Relaxed structures: Al5As3Se3

One point defect at a time was put into Al5As3Se3: Al vacancy (next to 4 As); As vacancy (site 2 of 2); Se vacancy (2-fold site). The perfect cell has 33 atoms. Its lattice was held, and the atoms relaxed.

Al5As3Se3 (Pm), relaxed in r2SCAN (VASP):
{"group": "Pm", "cell": {"a": 3.951, "b": 11.838, "c": 5.659, "beta": 90.0}, "sites": [["Al", "1a", 0.0003, 0, 0.999], ["Al", "2c", 0.5, 0.1692, 0.4953], ["Al", "2c", 0.9999, 0.3418, 0.9888], ["As", "1a", 0.5002, 0, 0.744], ["As", "2c", 0, 0.1722, 0.2418], ["Se", "1b", 0.9997, 0.5, 0.2309], ["Se", "2c", 0.4999, 0.3402, 0.7287]]}

Al5As3Se3 (Pm), relaxed in PBEsol (VASP):
{"group": "Pm", "cell": {"a": 3.943, "b": 11.811, "c": 5.64, "beta": 90.0}, "sites": [["Al", "1a", 0.0001, 0, 0.0006], ["Al", "2c", 0.5001, 0.1706, 0.4966], ["Al", "2c", 0, 0.3433, 0.988], ["As", "1a", 0.5, 0, 0.7442], ["As", "2c", 0.0001, 0.1733, 0.2412], ["Se", "1b", 0.9997, 0.5, 0.2389], ["Se", "2c", 0.5, 0.3448, 0.7238]]}

A neutral Al vacancy (next to 4 As) in Al5As3Se3 (Pm), 33-atom cell, spin-polarized, relaxed in r2SCAN (VASP):
32
Lattice="-3.9506 0 -5.6594 7.9013 0 -5.6594 0 -11.8375 0" pbc="T T T"
Al 3.944 -7.842 -11.275
Al 3.944 -3.996 -11.275
As 2.02 0 -9.905
Se 1.978 -7.792 -9.784
Se 1.978 -4.045 -9.784
Al 1.997 -9.837 -8.495
Al 1.997 -2.001 -8.495
Al 5.954 -9.832 -8.444
Al 5.954 -2.006 -8.444
As 0 -9.805 -7.061
As 0 -2.033 -7.061
As 3.952 -9.79 -7.036
Se 0.006 -5.919 -6.969
As 3.952 -2.047 -7.036
Se 3.951 -5.919 -6.947
Al -0.022 0 -5.685
Al 3.978 0 -5.682
Al 0.002 -7.812 -5.599
Al 3.944 -7.813 -5.576
Al 0.002 -4.025 -5.599
Al 3.944 -4.024 -5.576
As -1.974 0 -4.193
As 1.975 0 -4.218
Se -1.975 -7.809 -4.137
Se 1.962 -7.817 -4.114
Se -1.975 -4.028 -4.137
Se 1.962 -4.021 -4.114
Al 1.922 -9.854 -2.776
Al 1.922 -1.983 -2.776
As -0.01 -9.899 -1.291
Se 0.007 -5.919 -1.315
As -0.01 -1.938 -1.291

A neutral Al vacancy (next to 4 As) in Al5As3Se3 (Pm), 33-atom cell, spin-polarized, relaxed in PBEsol (VASP) (doubtful):
32
Lattice="-3.9429 0 -5.6396 7.8858 0 -5.6396 0 -11.8107 0" pbc="T T T"
Al 3.946 -7.871 -11.243
Al 3.946 -3.94 -11.243
Se 1.977 -7.759 -9.739
Se 1.977 -4.052 -9.739
Al 1.996 -9.867 -8.512
Al 1.996 -1.944 -8.512
As 0.013 -9.802 -7.026
As 3.944 -9.78 -7.03
Se 0.017 -5.905 -6.96
As 0.013 -2.009 -7.026
As 3.944 -2.031 -7.03
Se 3.9 -5.905 -6.95
Al 0.017 -7.806 -5.566
Al 3.928 -7.807 -5.556
Al 0.017 -4.005 -5.566
Al 3.928 -4.003 -5.556
Al -0.05 0 -5.604
Al 3.997 0 -5.644
As -2.189 0 -4.363
As 6.093 0 -4.368
As 1.98 0 -4.189
Se -1.959 -7.801 -4.086
Se -1.959 -4.009 -4.086
Se 1.958 -7.771 -4.047
Se 1.958 -4.04 -4.047
Al -1.927 -9.907 -2.812
Al -1.927 -1.904 -2.812
Al 1.911 -9.846 -2.731
Al 1.911 -1.965 -2.731
Se 0.026 -5.905 -1.329
As -0.02 -10.069 -1.192
As -0.02 -1.742 -1.192

A neutral As vacancy (site 2 of 2) in Al5As3Se3 (Pm), 33-atom cell, spin-polarized, relaxed in r2SCAN (VASP):
32
Lattice="-3.9506 0 -5.6594 7.9013 0 -5.6594 0 -11.8375 0" pbc="T T T"
Se 1.953 -4.008 -9.824
Se 2.184 -7.93 -9.604
Al 5.576 -9.841 -8.544
Al 1.926 -1.953 -8.539
Al 5.883 -2.005 -8.541
Al 2.6 -10.074 -8.193
As 0.203 -9.841 -7.078
As 3.915 -1.997 -7.088
Se 0.06 -5.942 -6.985
As -0.01 -2.028 -7.036
Se 3.997 -6.021 -6.817
Al 3.815 -11.696 -5.792
Al 0.034 -7.855 -5.655
Al 7.872 -4.053 -5.665
Al 7.814 -0.016 -5.722
Al -0.014 -11.812 -5.641
Al -0.018 -4.046 -5.633
Al 3.934 -3.979 -5.634
Al 4.079 -7.334 -4.952
As 5.863 -11.767 -4.267
As -2.051 -0.008 -4.287
Se -1.973 -7.834 -4.232
Se -2.016 -4.051 -4.18
Se 1.968 -4.026 -4.16
As 1.954 -0.01 -4.193
Se 1.958 -7.87 -4.037
Al 1.965 -2.014 -2.808
Al 1.998 -9.905 -2.711
As -0.179 -9.818 -1.454
Se -0.043 -5.929 -1.372
As -0.05 -2.055 -1.438
Al -0.01 -7.815 -0.013

A neutral As vacancy (site 2 of 2) in Al5As3Se3 (Pm), 33-atom cell, spin-polarized, relaxed in PBEsol (VASP):
32
Lattice="-3.9429 0 -5.6396 7.8858 0 -5.6396 0 -11.8107 0" pbc="T T T"
Al 3.942 -7.794 -11.274
Se 1.94 -4.039 -9.772
Se 2.227 -7.879 -9.491
Al 5.564 -9.802 -8.508
Al 1.911 -1.947 -8.534
Al 2.607 -10.066 -8.151
As 0.216 -9.813 -7.07
As 3.899 -1.988 -7.072
Se 0.072 -5.936 -7.014
As -0.013 -2.027 -7.01
Se 4.005 -6.038 -6.804
Al 3.789 -11.624 -5.831
Al 7.788 -0.019 -5.708
Al -0.021 -11.778 -5.629
Al 0.049 -7.832 -5.635
Al -0.022 -4.055 -5.621
Al 7.851 -4.063 -5.648
Al 3.918 -3.985 -5.621
Al 4.092 -7.286 -4.873
As 5.821 -11.718 -4.272
As -2.056 -0.002 -4.271
Se -1.953 -7.771 -4.19
As 1.955 -0.002 -4.192
Se -2.015 -4.096 -4.147
Se 1.959 -4.067 -4.129
Se 1.937 -7.795 -3.972
Al -2.018 -2.018 -2.887
Al 1.963 -2.02 -2.815
Al 1.992 -9.871 -2.701
As -0.185 -9.79 -1.447
Se -0.047 -5.929 -1.403
As -0.052 -2.061 -1.438

A neutral Se vacancy (2-fold site) in Al5As3Se3 (Pm), 33-atom cell, relaxed in r2SCAN (VASP):
32
Lattice="-3.9506 0 -5.6594 7.9013 0 -5.6594 0 -11.8375 0" pbc="T T T"
Al 3.931 -7.8 -11.273
Al 3.931 -4.037 -11.273
As 1.989 0 -9.853
Se 2.003 -7.779 -9.772
Se 2.003 -4.059 -9.772
Al 5.888 -9.807 -8.454
Al 5.888 -2.031 -8.454
Al 2 -9.81 -8.448
Al 2 -2.027 -8.448
As 0.003 -9.801 -7.028
As 3.952 -9.623 -6.966
Se 0.155 -5.919 -6.974
As 3.952 -2.215 -6.966
As 0.003 -2.037 -7.028
Al 3.968 0 -5.671
Al 0.02 -7.796 -5.595
Al 3.952 -7.358 -5.579
Al 3.952 -4.479 -5.579
Al 0.02 -4.041 -5.595
Al -0.014 0 -5.641
Se -1.984 -7.794 -4.161
Se -1.984 -4.044 -4.161
As -2 0 -4.189
As 1.986 0 -4.229
Se 1.959 -7.775 -4.106
Se 1.959 -4.063 -4.106
Al 1.989 -9.827 -2.822
Al 1.989 -2.011 -2.822
As -0.003 -9.799 -1.395
As -0.003 -2.038 -1.395
Se -0.169 -5.919 -1.324
Al -0.004 0 -0.005

A neutral Se vacancy (2-fold site) in Al5As3Se3 (Pm), 33-atom cell, relaxed in PBEsol (VASP):
32
Lattice="-3.9429 0 -5.6396 7.8858 0 -5.6396 0 -11.8107 0" pbc="T T T"
Al 3.916 -7.769 -11.233
Al 3.916 -4.042 -11.233
As 1.987 0 -9.821
Se 1.996 -7.718 -9.712
Se 1.996 -4.092 -9.712
Al 2 -9.777 -8.423
Al 5.87 -9.767 -8.435
Al 2 -2.034 -8.423
Al 5.87 -2.044 -8.435
As 0.005 -9.771 -6.999
Se 0.198 -5.905 -6.988
As 0.005 -2.04 -6.999
As 3.944 -9.583 -6.929
As 3.944 -2.228 -6.929
Al 3.964 0 -5.666
Al 0.028 -7.764 -5.571
Al 3.942 -7.327 -5.567
Al 3.942 -4.483 -5.567
Al 0.028 -4.047 -5.571
Al -0.016 0 -5.623
As -2.002 0 -4.174
As 1.987 0 -4.218
Se -1.981 -7.725 -4.13
Se 1.958 -7.707 -4.06
Se -1.981 -4.086 -4.13
Se 1.958 -4.103 -4.06
Al 1.99 -9.791 -2.821
Al 1.99 -2.02 -2.821
As -0.004 -9.766 -1.395
Se -0.212 -5.905 -1.36
As -0.004 -2.044 -1.395
Al -0.005 0 -0.02
